Relaxed structures: I41md NbP(101) on P-4m2 AlInAs2(100) [zincblende (110)]

5 cells of NbP(101) on 4 of AlInAs2(100), with [15-1] along [021]; the film is strained by −0.7% and −0.7% in the plane and +0.7% along its normal. The learned potential PET-MAD placed the film on the substrate, for up to three pairs of terminations. DFT then relaxed up to 6 Å on each side of the interface, with the rest of the substrate held and the rest of the film rigid, and the same atoms of each slab alone.

The interface (24 Al, 48 As, 24 In, 40 Nb and 40 P atoms), relaxed in r2SCAN+rVV10:
176
Lattice="8.2796 5.8982 0 -8.2796 5.8982 0 0 0 50.4" pbc="T T F"
As -2.072 4.077 6.998
As 2.068 4.077 6.998
As -2.072 9.975 6.998
As 2.068 9.975 6.998
In -4.142 5.458 7.652
In -0.002 5.458 7.652
In 4.138 5.458 7.652
In -0.002 11.357 7.652
As 0.001 1.599 9.244
Al -2.068 2.947 9.179
Al 2.072 2.947 9.179
As -4.139 7.498 9.244
As 0.001 7.498 9.244
As 4.141 7.498 9.244
Al -2.068 8.846 9.179
Al 2.072 8.846 9.179
As -2.066 4.267 11.301
As 2.073 4.267 11.301
In -4.136 5.884 11.339
In 0.004 5.884 11.339
In 4.144 5.884 11.339
As -2.066 10.165 11.301
As 2.073 10.165 11.301
In 0.004 11.782 11.339
As 0 1.601 13.385
Al -2.07 2.949 13.385
Al 2.07 2.949 13.385
As -4.14 7.499 13.385
As 0 7.499 13.385
As 4.14 7.499 13.385
Al -2.07 8.847 13.385
Al 2.07 8.847 13.385
In 0 0 15.455
As -2.07 4.297 15.455
As 2.07 4.297 15.455
In -4.14 5.898 15.455
In 0 5.898 15.455
In 4.14 5.898 15.455
As -2.07 10.195 15.455
As 2.07 10.195 15.455
As 0 1.601 17.525
Al -2.07 2.949 17.525
Al 2.07 2.949 17.525
As -4.14 7.499 17.525
As 0 7.499 17.525
As 4.14 7.499 17.525
Al -2.07 8.847 17.525
Al 2.07 8.847 17.525
In 0 0 19.594
As -2.07 4.297 19.594
As 2.07 4.297 19.594
In -4.14 5.898 19.594
In 0 5.898 19.594
In 4.14 5.898 19.594
As -2.07 10.195 19.594
As 2.07 10.195 19.594
As 0 1.601 21.664
Al -2.07 2.949 21.664
Al 2.07 2.949 21.664
As -4.14 7.499 21.664
As 0 7.499 21.664
As 4.14 7.499 21.664
Al -2.07 8.847 21.664
Al 2.07 8.847 21.664
In 0 0 23.734
As -2.07 4.297 23.734
As 2.07 4.297 23.734
In -4.14 5.898 23.734
In 0 5.898 23.734
In 4.14 5.898 23.734
As -2.07 10.195 23.734
As 2.07 10.195 23.734
Al -2.109 2.876 25.722
Al -2.005 8.805 25.75
As -0.009 1.605 25.825
Al 2.063 2.936 25.789
As -4.122 7.54 25.777
Al 2.036 8.851 25.781
As 0.033 7.401 25.914
As 4.082 7.448 25.872
As -2.082 4.304 27.675
As -6.258 4.514 27.715
As -2.047 10.298 27.677
In -4.057 5.957 27.838
In 4.009 5.745 27.93
As 2.075 3.98 28.009
In 0.098 5.697 28.029
In -0.098 0.204 28.054
Al -2.667 3.129 29.689
Al -1.714 9.012 29.673
Al 1.987 8.98 29.655
As -3.493 7.42 30.008
As 3.782 7.414 30
As 0.149 7.46 30.012
Al 2.593 2.732 30.19
As -0.998 1.552 30.28
P 0.381 4.44 31.378
P 3.609 4.479 31.445
P -3.022 4.489 31.489
P -1.325 10.343 31.502
P 1.984 10.375 31.462
Nb -1.334 6.232 31.938
Nb 1.956 6.29 31.93
Nb 5.345 6.262 31.897
Nb 0.389 0.351 32.045
Nb -4.727 6.286 32.028
Nb -1.287 3.112 32.706
Nb 1.968 3.143 32.811
Nb -3.02 8.998 32.75
Nb 0.329 8.989 32.755
Nb 3.626 8.992 32.754
P 3.646 6.714 33.743
P -2.989 6.722 33.764
P 0.313 6.709 33.754
P 6.947 6.735 33.775
P -6.307 6.765 33.844
P -2.985 3.533 34.573
P 0.306 3.55 34.623
P 3.641 3.55 34.621
P -1.34 9.428 34.584
P 1.976 9.44 34.587
Nb -4.646 5.359 35.135
Nb -1.344 5.363 35.124
Nb 1.978 5.377 35.128
Nb 5.294 5.363 35.116
Nb 0.317 11.258 35.138
Nb -1.341 2.17 35.929
Nb -2.987 8.062 35.928
Nb 0.32 8.064 35.917
Nb 3.634 8.066 35.912
Nb 1.975 2.185 35.953
P -6.304 5.788 37.007
P -2.992 5.788 37.007
P 0.319 5.788 37.007
P 3.631 5.788 37.007
P 6.943 5.788 37.007
P -2.993 2.605 37.803
P 0.319 2.605 37.803
P 3.631 2.605 37.803
P -1.337 8.504 37.803
P 1.975 8.504 37.803
Nb -4.647 4.42 38.341
Nb -1.335 4.42 38.341
Nb 1.976 4.42 38.341
Nb 5.288 4.42 38.341
Nb 0.32 10.318 38.341
Nb -1.335 1.246 39.148
Nb -6.303 7.144 39.148
Nb -2.991 7.144 39.148
Nb 0.321 7.144 39.148
Nb 3.632 7.144 39.148
P -6.305 4.841 40.195
P -2.993 4.841 40.195
P 0.319 4.841 40.195
P 3.631 4.841 40.195
P -1.337 10.739 40.195
P 0.321 1.672 41.062
P -4.647 7.57 41.062
P -1.335 7.57 41.062
P 1.977 7.57 41.062
P 5.289 7.57 41.062
Nb -4.647 3.527 41.583
Nb -1.335 3.527 41.583
Nb 1.977 3.527 41.583
Nb -2.991 9.426 41.583
Nb 0.321 9.426 41.583
Nb -6.301 6.127 42.232
Nb -2.989 6.127 42.232
Nb 0.323 6.127 42.232
Nb 3.635 6.127 42.232
Nb 6.947 6.127 42.232
P -3.001 4.056 43.446
P 0.311 4.056 43.446
P 3.623 4.056 43.446
P -1.345 9.954 43.446
P 1.967 9.954 43.446

The strained slab of I41md NbP(101) alone (40 Nb and 40 P atoms), relaxed in r2SCAN+rVV10:
80
Lattice="8.2796 5.8982 0 -8.2796 5.8982 0 0 0 25.6" pbc="T T F"
P -3 4.46 6.817
P 0.312 4.46 6.817
P 3.624 4.46 6.817
P -1.344 10.359 6.817
P 1.968 10.359 6.817
Nb 0.312 0.326 7.339
Nb -4.656 6.224 7.339
Nb -1.344 6.224 7.339
Nb 1.968 6.224 7.339
Nb 5.28 6.224 7.339
Nb -1.344 3.097 8.087
Nb 1.968 3.097 8.087
Nb -3 8.995 8.087
Nb 0.312 8.995 8.087
Nb 3.624 8.995 8.087
P -6.312 6.704 9.117
P -3 6.704 9.117
P 0.312 6.704 9.117
P 3.624 6.704 9.117
P 6.936 6.704 9.117
P -3 3.505 9.951
P 0.312 3.505 9.951
P 3.624 3.505 9.951
P -1.344 9.403 9.951
P 1.968 9.403 9.951
Nb -4.656 5.333 10.469
Nb -1.344 5.333 10.469
Nb 1.968 5.333 10.469
Nb 5.28 5.333 10.469
Nb 0.312 11.231 10.469
Nb -1.344 2.134 11.27
Nb 1.968 2.134 11.27
Nb -3 8.032 11.27
Nb 0.312 8.032 11.27
Nb 3.624 8.032 11.27
P -6.312 5.753 12.353
P -3 5.753 12.353
P 0.312 5.753 12.353
P 3.624 5.753 12.353
P 6.935 5.753 12.353
P -3 2.57 13.149
P 0.312 2.57 13.149
P -4.656 8.468 13.149
P -1.344 8.468 13.149
P 1.968 8.468 13.149
Nb -4.655 4.385 13.687
Nb -1.343 4.385 13.687
Nb 1.969 4.385 13.687
Nb 5.281 4.385 13.687
Nb 0.313 10.283 13.687
Nb -1.343 1.21 14.494
Nb -6.311 7.109 14.494
Nb -2.999 7.109 14.494
Nb 0.313 7.109 14.494
Nb 3.625 7.109 14.494
P -6.312 4.806 15.541
P -3 4.806 15.541
P 0.311 4.806 15.541
P 3.623 4.806 15.541
P -1.344 10.704 15.541
P 0.313 1.637 16.408
P -4.655 7.535 16.408
P -1.343 7.535 16.408
P 1.969 7.535 16.408
P 5.281 7.535 16.408
Nb -4.654 3.492 16.929
Nb -1.343 3.492 16.929
Nb 1.969 3.492 16.929
Nb -2.999 9.39 16.929
Nb 0.313 9.39 16.929
Nb -6.308 6.092 17.578
Nb -2.996 6.092 17.578
Nb 0.315 6.092 17.578
Nb 3.627 6.092 17.578
Nb 6.939 6.092 17.578
P -3.008 4.021 18.792
P 0.304 4.021 18.792
P 3.615 4.021 18.792
P -1.352 9.919 18.792
P 1.96 9.919 18.792

The interface (24 Al, 48 As, 24 In, 40 Nb and 40 P atoms), relaxed in r2SCAN+rVV10:
176
Lattice="8.2796 5.8982 0 -8.2796 5.8982 0 0 0 50.4" pbc="T T F"
As -0.004 1.471 6.805
As -4.144 7.369 6.805
As -0.004 7.369 6.805
As 4.136 7.369 6.805
Al -2.074 2.555 7.548
Al 2.066 2.555 7.548
Al -2.074 8.454 7.548
Al 2.066 8.454 7.548
In 0.002 0.035 9.036
In -4.138 5.933 9.036
In 0.002 5.933 9.036
In 4.142 5.933 9.036
As -2.07 4.321 9.215
As 2.07 4.321 9.215
As -2.07 10.22 9.215
As 2.07 10.22 9.215
As 0 1.577 11.202
As -4.14 7.475 11.202
As 0 7.475 11.202
As 4.14 7.475 11.202
Al -2.07 2.933 11.257
Al 2.07 2.933 11.257
Al -2.07 8.831 11.257
Al 2.07 8.831 11.257
In 0 0 13.3
As -2.07 4.297 13.3
As 2.07 4.297 13.3
In -4.14 5.898 13.3
In 0 5.898 13.3
In 4.14 5.898 13.3
As -2.07 10.195 13.3
As 2.07 10.195 13.3
As 0 1.601 15.37
Al -2.07 2.949 15.37
Al 2.07 2.949 15.37
As -4.14 7.499 15.37
As 0 7.499 15.37
As 4.14 7.499 15.37
Al -2.07 8.847 15.37
Al 2.07 8.847 15.37
In 0 0 17.44
As -2.07 4.297 17.44
As 2.07 4.297 17.44
In -4.14 5.898 17.44
In 0 5.898 17.44
In 4.14 5.898 17.44
As -2.07 10.195 17.44
As 2.07 10.195 17.44
As 0 1.601 19.51
Al -2.07 2.949 19.51
Al 2.07 2.949 19.51
As -4.14 7.499 19.51
As 0 7.499 19.51
As 4.14 7.499 19.51
Al -2.07 8.847 19.51
Al 2.07 8.847 19.51
In 0 0 21.58
As -2.07 4.297 21.58
As 2.07 4.297 21.58
In -4.14 5.898 21.58
In 0 5.898 21.58
In 4.14 5.898 21.58
As -2.07 10.195 21.58
As 2.07 10.195 21.58
As 0 1.601 23.65
Al -2.07 2.949 23.65
Al 2.07 2.949 23.65
As -4.14 7.499 23.65
As 0 7.499 23.65
As 4.14 7.499 23.65
Al -2.07 8.847 23.65
Al 2.07 8.847 23.65
As -2.075 4.35 25.643
As 2.073 4.366 25.624
As -2.115 10.187 25.742
As 2.111 10.185 25.748
In -0.004 11.701 25.651
In -4.128 5.943 25.759
In -0.005 5.956 25.788
In 4.13 5.955 25.771
As -0.012 1.684 27.554
Al -2.127 2.934 27.622
Al 2.102 2.928 27.578
As -4.1 7.526 27.866
As 0.001 7.545 27.892
As 4.094 7.498 27.909
Al -2.032 8.909 27.865
Al 2.042 8.898 27.869
As -2.042 4.34 29.548
As 1.992 4.302 29.506
In 0.008 0.405 29.758
As -1.901 10.388 29.914
As 1.918 10.384 29.919
In -0.001 5.925 29.996
In -4.065 5.965 30.016
In 4.022 5.893 30.054
P -1.631 7.669 31.631
P 1.697 7.657 31.627
P 0.041 2.005 31.73
P 4.992 7.843 31.72
P -4.921 7.862 31.726
Nb 0.033 9.516 31.98
Nb -4.995 3.687 32.128
Nb 5.072 3.7 32.145
Nb -1.664 3.783 32.086
Nb 1.737 3.809 32.064
Nb -6.589 6.485 32.949
Nb -3.301 6.45 32.978
Nb 0.032 6.418 32.981
Nb 3.372 6.443 32.982
Nb 6.661 6.49 32.954
P -3.287 4.149 33.939
P 0.041 4.128 33.937
P 3.355 4.148 33.946
P -1.578 10.047 33.907
P 1.653 10.04 33.9
P 0.038 0.972 34.798
P -4.951 6.864 34.818
P -1.623 6.851 34.818
P 1.693 6.852 34.818
P 5.021 6.866 34.82
Nb -1.618 2.788 35.318
Nb 1.691 2.787 35.319
Nb -3.269 8.689 35.307
Nb 0.036 8.68 35.304
Nb 3.339 8.691 35.305
Nb -6.597 5.474 36.102
Nb -3.285 5.483 36.11
Nb 0.036 5.482 36.113
Nb 3.355 5.484 36.112
Nb 6.671 5.476 36.104
P -3.276 3.2 37.19
P 0.035 3.2 37.19
P 3.347 3.2 37.19
P -1.621 9.098 37.19
P 1.691 9.098 37.19
P -8.244 5.916 37.987
P -4.932 5.916 37.987
P -1.621 5.916 37.987
P 1.691 5.916 37.987
P 5.003 5.916 37.987
Nb -1.619 1.832 38.524
Nb 1.692 1.832 38.524
Nb -3.275 7.73 38.524
Nb 0.037 7.73 38.524
Nb 3.348 7.73 38.524
Nb -3.275 4.556 39.331
Nb 0.037 4.556 39.331
Nb 3.348 4.556 39.331
Nb -1.619 10.454 39.331
Nb 1.693 10.454 39.331
P 0.035 2.253 40.378
P -4.933 8.152 40.378
P -1.621 8.152 40.378
P 1.691 8.152 40.378
P 5.003 8.152 40.378
P -4.931 4.982 41.245
P -1.619 4.982 41.245
P 1.693 4.982 41.245
P 5.005 4.982 41.245
P 0.037 10.881 41.245
Nb -6.587 6.838 41.767
Nb -3.275 6.838 41.767
Nb 0.037 6.838 41.767
Nb 3.349 6.838 41.767
Nb 6.661 6.838 41.767
Nb -3.273 3.539 42.415
Nb 0.039 3.539 42.415
Nb 3.351 3.539 42.415
Nb -1.617 9.437 42.415
Nb 1.695 9.437 42.415
P 0.027 1.468 43.629
P -4.94 7.366 43.629
P -1.628 7.366 43.629
P 1.683 7.366 43.629
P 4.995 7.366 43.629

The interface (24 Al, 48 As, 24 In, 40 Nb and 40 P atoms), relaxed in r2SCAN+rVV10:
176
Lattice="8.2796 5.8982 0 -8.2796 5.8982 0 0 0 50.4" pbc="T T F"
As -2.072 4.077 7.147
As 2.068 4.077 7.147
As -2.072 9.975 7.147
As 2.068 9.975 7.147
In -4.142 5.458 7.802
In -0.002 5.458 7.802
In 4.138 5.458 7.802
In -0.002 11.357 7.802
Al -2.068 2.947 9.329
Al 2.072 2.947 9.329
Al -2.068 8.846 9.329
Al 2.072 8.846 9.329
As 0.001 1.599 9.393
As -4.139 7.498 9.393
As 0.001 7.498 9.393
As 4.141 7.498 9.393
As -2.066 4.267 11.45
As 2.073 4.267 11.45
In -4.136 5.884 11.489
In 0.004 5.884 11.489
In 4.144 5.884 11.489
As -2.066 10.165 11.45
As 2.073 10.165 11.45
In 0.004 11.782 11.489
As 0 1.601 13.534
Al -2.07 2.949 13.534
Al 2.07 2.949 13.534
As -4.14 7.499 13.534
As 0 7.499 13.534
As 4.14 7.499 13.534
Al -2.07 8.847 13.534
Al 2.07 8.847 13.534
In 0 0 15.604
As -2.07 4.297 15.604
As 2.07 4.297 15.604
In -4.14 5.898 15.604
In 0 5.898 15.604
In 4.14 5.898 15.604
As -2.07 10.195 15.604
As 2.07 10.195 15.604
As 0 1.601 17.674
Al -2.07 2.949 17.674
Al 2.07 2.949 17.674
As -4.14 7.499 17.674
As 0 7.499 17.674
As 4.14 7.499 17.674
Al -2.07 8.847 17.674
Al 2.07 8.847 17.674
In 0 0 19.744
As -2.07 4.297 19.744
As 2.07 4.297 19.744
In -4.14 5.898 19.744
In 0 5.898 19.744
In 4.14 5.898 19.744
As -2.07 10.195 19.744
As 2.07 10.195 19.744
As 0 1.601 21.814
Al -2.07 2.949 21.814
Al 2.07 2.949 21.814
As -4.14 7.499 21.814
As 0 7.499 21.814
As 4.14 7.499 21.814
Al -2.07 8.847 21.814
Al 2.07 8.847 21.814
In 0 0 23.884
As -2.07 4.297 23.884
As 2.07 4.297 23.884
In -4.14 5.898 23.884
In 0 5.898 23.884
In 4.14 5.898 23.884
As -2.07 10.195 23.884
As 2.07 10.195 23.884
Al 2.095 2.891 25.884
Al -2.071 8.837 25.91
Al 2.041 8.79 25.885
As 0.012 1.604 25.961
Al -2.071 2.931 25.959
As -4.108 7.438 26.05
As -0.035 7.438 26.05
As 4.126 7.504 25.959
As 2.034 4.326 27.841
As 6.208 4.55 27.758
As 2.101 10.22 27.846
In -4.016 5.746 28.136
In -0.13 5.747 28.136
In -8.156 5.956 28.091
In 4.013 5.956 28.085
As -2.073 4.029 28.169
Al -2.074 9.07 29.692
Al 2.229 3.044 29.863
Al 1.906 8.937 29.87
As -3.999 7.614 30.034
As -0.149 7.614 30.036
As 0.21 1.672 30.199
As 3.922 7.56 30.202
Al -2.077 3.005 30.535
P -2.078 10.305 31.637
P -3.702 4.402 31.717
P -0.454 4.402 31.718
P 2.815 4.398 31.659
P 1.309 10.298 31.659
P -3.748 7.607 32.401
P -0.407 7.607 32.402
P 1.176 1.711 32.498
P 2.947 7.61 32.503
P -2.076 1.736 32.567
Nb 4.537 5.758 32.899
Nb 7.866 5.757 32.901
Nb -5.377 5.755 32.985
Nb -2.078 5.77 33.03
Nb 1.222 5.754 32.985
Nb 2.876 3.063 33.746
Nb -2.078 8.972 33.727
Nb 1.248 8.962 33.746
Nb -3.727 3.085 33.85
Nb -0.428 3.084 33.85
P -7.051 5.328 34.842
P 2.897 5.328 34.841
P 6.202 5.332 34.823
P -3.73 5.348 34.886
P -0.425 5.348 34.886
P -3.734 8.525 35.638
P -0.421 8.525 35.638
P -2.078 2.608 35.7
P 1.236 2.617 35.67
P 2.889 8.515 35.67
Nb -0.425 0.785 36.185
Nb -5.394 6.697 36.183
Nb -2.078 6.709 36.194
Nb 1.239 6.697 36.183
Nb 4.549 6.683 36.185
Nb -3.734 3.985 36.992
Nb -0.422 3.985 36.992
Nb 2.89 3.985 36.992
Nb -2.078 9.883 36.992
Nb 1.234 9.883 36.992
P -7.045 6.272 38.07
P -3.734 6.272 38.07
P -0.422 6.272 38.07
P 2.89 6.272 38.07
P 6.202 6.272 38.07
P -2.078 3.619 38.877
P 1.234 3.619 38.877
P 4.546 3.619 38.877
P -0.422 9.517 38.877
P 2.89 9.517 38.877
Nb -0.421 1.78 39.365
Nb -5.388 7.678 39.365
Nb -2.077 7.678 39.365
Nb 1.235 7.678 39.365
Nb 4.547 7.678 39.365
Nb -3.733 4.942 40.26
Nb -0.421 4.942 40.26
Nb 2.891 4.942 40.26
Nb 6.203 4.942 40.26
Nb 1.235 10.84 40.26
P 1.236 1.379 41.178
P -3.732 7.278 41.178
P -0.42 7.278 41.178
P 2.892 7.278 41.178
P 6.203 7.278 41.178
P -5.388 4.5 42.254
P -2.076 4.5 42.254
P 1.235 4.5 42.254
P 4.547 4.5 42.254
P -0.42 10.398 42.254
Nb -0.419 2.597 42.551
Nb 2.893 2.597 42.551
Nb -2.075 8.495 42.551
Nb 1.237 8.495 42.551
Nb 4.548 8.495 42.551
Nb -7.044 6.089 43.229
Nb -3.732 6.089 43.229
Nb -0.421 6.089 43.229
Nb 2.891 6.089 43.229
Nb 6.203 6.089 43.229

The strained slab of I41md NbP(101) alone (40 Nb and 40 P atoms), relaxed in r2SCAN+rVV10:
80
Lattice="8.2796 5.8982 0 -8.2796 5.8982 0 0 0 25.6" pbc="T T F"
P -3.739 4.048 7.04
P -0.427 4.048 7.04
P 2.885 4.048 7.04
P -2.083 9.946 7.04
P 1.229 9.946 7.04
P 1.229 1.431 7.803
P -3.738 7.329 7.803
P -0.427 7.329 7.803
P 2.885 7.329 7.803
P 6.197 7.329 7.803
Nb -5.394 5.479 8.279
Nb -2.082 5.479 8.279
Nb 1.229 5.479 8.279
Nb 4.541 5.479 8.279
Nb -0.426 11.377 8.279
Nb -3.738 2.777 9.092
Nb -0.426 2.777 9.092
Nb 2.885 2.777 9.092
Nb -2.082 8.675 9.092
Nb 1.23 8.675 9.092
P -7.05 5.078 10.186
P -3.738 5.078 10.186
P -0.426 5.078 10.185
P 2.886 5.078 10.185
P 6.197 5.078 10.185
P -2.082 2.374 11.025
P 1.23 2.375 11.025
P -3.738 8.273 11.025
P -0.426 8.273 11.025
P 2.886 8.273 11.025
Nb -0.426 0.544 11.544
Nb -5.394 6.442 11.544
Nb -2.082 6.442 11.544
Nb 1.23 6.442 11.544
Nb 4.542 6.442 11.544
Nb -3.738 3.738 12.35
Nb -0.426 3.738 12.35
Nb 2.885 3.738 12.35
Nb -2.082 9.636 12.35
Nb 1.23 9.636 12.35
P -7.05 6.025 13.428
P -3.738 6.025 13.428
P -0.426 6.025 13.428
P 2.886 6.025 13.428
P 6.198 6.025 13.428
P -2.082 3.372 14.235
P 1.229 3.372 14.235
P 4.541 3.372 14.235
P -0.426 9.27 14.235
P 2.885 9.27 14.235
Nb -0.425 1.533 14.722
Nb -5.393 7.431 14.722
Nb -2.081 7.431 14.722
Nb 1.231 7.431 14.722
Nb 4.543 7.431 14.722
Nb -3.737 4.695 15.617
Nb -0.425 4.695 15.617
Nb 2.887 4.695 15.617
Nb 6.198 4.695 15.617
Nb 1.231 10.594 15.617
P 1.231 1.133 16.535
P -3.737 7.031 16.535
P -0.425 7.031 16.535
P 2.887 7.031 16.535
P 6.199 7.031 16.535
P -5.393 4.253 17.611
P -2.081 4.253 17.611
P 1.231 4.253 17.611
P 4.543 4.253 17.611
P -0.425 10.151 17.611
Nb -0.424 2.35 17.908
Nb 2.888 2.35 17.908
Nb -2.08 8.248 17.908
Nb 1.232 8.248 17.908
Nb 4.544 8.249 17.908
Nb -7.049 5.843 18.586
Nb -3.737 5.843 18.586
Nb -0.425 5.843 18.586
Nb 2.887 5.843 18.586
Nb 6.199 5.843 18.586
